Relaxed structures: Fm-3m Ca(111) on R-3c Ti2O3(0001)

7 cells of Ca(111) on 4 of Ti2O3(0001), with [12-3] along [1-210]; the film is strained by −2.0% and −2.0% in the plane and +0.5% along its normal. The learned potential PET-MAD placed the film on the substrate, for up to three pairs of terminations. DFT then relaxed up to 6 Å on each side of the interface, with the rest of the substrate held and the rest of the film rigid, and the same atoms of each slab alone.

The interface (Ca28O72Ti48), relaxed in r2SCAN+rVV10:
148
Lattice="10.1801 0 0 -5.09 8.8162 0 0 0 38.4" pbc="T T F"
Ti 2.548 1.467 7.407
Ti 7.638 1.467 7.407
Ti 0.003 5.875 7.407
Ti 5.093 5.875 7.407
O -0.802 1.516 7.906
O 4.287 1.516 7.906
O 1.632 2.947 7.897
O 6.723 2.947 7.897
O -0.827 4.346 7.901
O 4.263 4.346 7.901
O -3.348 5.924 7.906
O 1.743 5.924 7.906
O -0.913 7.355 7.897
O 4.178 7.355 7.897
O -3.372 8.754 7.901
O 1.718 8.754 7.901
Ti 2.546 4.401 8.943
Ti 7.636 4.401 8.943
Ti 0.001 8.809 8.943
Ti 5.091 8.809 8.943
Ti 0.002 2.942 9.084
Ti 5.091 2.942 9.084
Ti -2.544 7.35 9.084
Ti 2.547 7.35 9.084
O 0.798 1.437 10.175
O 5.888 1.437 10.175
O -1.696 2.998 10.18
O 3.394 2.998 10.18
O 0.9 4.373 10.182
O 5.99 4.373 10.182
O -1.747 5.846 10.175
O 3.343 5.846 10.175
O -4.241 7.406 10.18
O 0.849 7.406 10.18
O -1.645 8.782 10.182
O 3.445 8.782 10.182
Ti 2.545 1.466 11.199
Ti 7.635 1.466 11.199
Ti 0 5.875 11.199
Ti 5.09 5.875 11.199
Ti 2.545 4.406 11.469
Ti 7.635 4.406 11.469
Ti 0 8.814 11.469
Ti 5.09 8.814 11.469
O 1.744 0.083 12.487
O 6.834 0.083 12.487
O 4.146 1.469 12.487
O 9.236 1.469 12.487
O 1.744 2.856 12.487
O 6.834 2.856 12.487
O -0.801 4.491 12.487
O 4.289 4.491 12.487
O 1.601 5.878 12.487
O 6.691 5.878 12.487
O -0.801 7.264 12.487
O 4.289 7.264 12.487
Ti 0 2.939 13.479
Ti 5.09 2.939 13.479
Ti -2.545 7.347 13.479
Ti 2.545 7.347 13.479
Ti 2.545 1.469 13.79
Ti 7.635 1.469 13.79
Ti 0 5.878 13.79
Ti 5.09 5.878 13.79
O 0.801 1.552 14.782
O 5.891 1.552 14.782
O -1.601 2.939 14.782
O 3.489 2.939 14.782
O 0.801 4.326 14.782
O 5.891 4.326 14.782
O -1.744 5.96 14.782
O 3.346 5.96 14.782
O -4.146 7.347 14.782
O 0.944 7.347 14.782
O -1.744 8.734 14.782
O 3.346 8.734 14.782
Ti 5.132 0.053 15.745
Ti 2.548 4.327 15.7
Ti 7.6 4.4 15.707
Ti -0.002 0.021 15.84
Ti 2.55 7.343 16.019
Ti -2.552 7.38 16.02
Ti 0.006 2.917 16.128
Ti 5.08 2.933 16.765
O 4.112 4.653 16.849
O 4.092 1.208 16.914
O 7.054 2.912 16.867
O -0.817 1.423 17.148
O 1.734 3.003 17.077
O -0.97 4.435 17.107
O 1.768 5.799 17.174
O -3.276 5.906 17.156
O -0.836 7.43 17.195
O 4.212 7.364 17.2
O -3.437 8.742 17.236
O 1.592 8.694 17.187
Ti 5.091 5.649 18.239
Ti -0.069 5.852 18.192
Ti 10.116 0.004 18.316
Ti 2.769 1.6 18.315
Ti 7.338 1.576 18.267
Ti 2.776 4.259 18.331
Ti 7.439 4.314 18.333
Ti 5.036 0.208 18.461
Ti 2.525 7.181 18.53
Ti -2.455 7.326 18.562
O 8.402 0.018 19.311
O 0.92 1.391 19.373
Ti 5.111 3.028 19.401
O 0.936 4.494 19.356
O 8.364 2.875 19.486
O -1.639 5.706 19.525
O 0.784 7.292 19.472
O 5.88 7.355 19.475
O 3.427 5.82 19.63
Ti 0 2.945 19.715
O 6.051 4.643 19.826
O -1.745 8.762 19.823
O 5.997 1.367 19.94
O 3.222 2.934 19.897
Ca 1.342 0.162 21.168
Ca -0.719 6.966 21.161
Ca 7.464 0.192 21.297
Ca 2.137 4.62 21.287
Ca 5.036 6.087 21.25
Ca 7.672 3.979 21.381
Ca 4.197 1.543 21.58
Ca 0.128 2.893 23.846
Ca 0.897 6.753 24.515
Ca 3.816 4.181 24.609
Ca -2.764 5.59 24.628
Ca 4.436 7.996 24.56
Ca 2.995 0.394 24.736
Ca 6.646 1.754 24.657
Ca 5.215 0.034 27.806
Ca 8.851 1.293 27.806
Ca 2.307 2.552 27.806
Ca 5.942 3.812 27.806
Ca -0.602 5.071 27.806
Ca 3.034 6.331 27.806
Ca -3.511 7.59 27.806
Ca 0.849 0.88 30.97
Ca 4.485 2.139 30.97
Ca 8.121 3.398 30.97
Ca 1.577 4.658 30.97
Ca 5.212 5.917 30.97
Ca -1.332 7.177 30.97
Ca 2.304 8.436 30.97

The strained slab of Fm-3m Ca(111) alone (Ca28), relaxed in r2SCAN+rVV10:
28
Lattice="10.1801 0 0 -5.09 8.8162 0 0 0 23.04" pbc="T T F"
Ca 0.809 0.994 6.772
Ca 4.446 2.254 6.77
Ca 8.081 3.512 6.765
Ca 1.537 4.771 6.759
Ca 5.174 6.034 6.77
Ca -1.373 7.292 6.762
Ca 2.265 8.549 6.765
Ca 2.985 0.574 9.91
Ca 6.622 1.838 9.909
Ca 0.078 3.099 9.91
Ca 3.709 4.355 9.91
Ca -2.833 5.614 9.909
Ca 0.803 6.877 9.908
Ca 4.438 8.136 9.913
Ca 5.166 0.159 13.116
Ca 8.802 1.418 13.116
Ca 2.258 2.678 13.116
Ca 5.893 3.937 13.116
Ca -0.651 5.197 13.116
Ca 2.985 6.456 13.116
Ca -3.56 7.715 13.116
Ca 0.8 1.005 16.281
Ca 4.436 2.264 16.281
Ca 8.072 3.524 16.281
Ca 1.528 4.783 16.281
Ca 5.163 6.043 16.281
Ca -1.381 7.302 16.281
Ca 2.255 8.562 16.281
